Relaxed crystal structures

Ag3CuCl4 (Pmn21), relaxed in r2SCAN+rVV10:
{"group": "Pmn2_1", "cell": {"a": 7.539, "b": 7.396, "c": 6.446}, "sites": [["Ag", "2a", 0, 0.1558, 0], ["Ag", "4b", 0.1937, 0.2732, 0.3803], ["Cu", "2a", 0, 0.7751, 0.4128], ["Cl", "2a", 0, 0.0551, 0.5835], ["Cl", "2a", 0, 0.8229, 0.0643], ["Cl", "4b", 0.2427, 0.614, 0.5145]]}
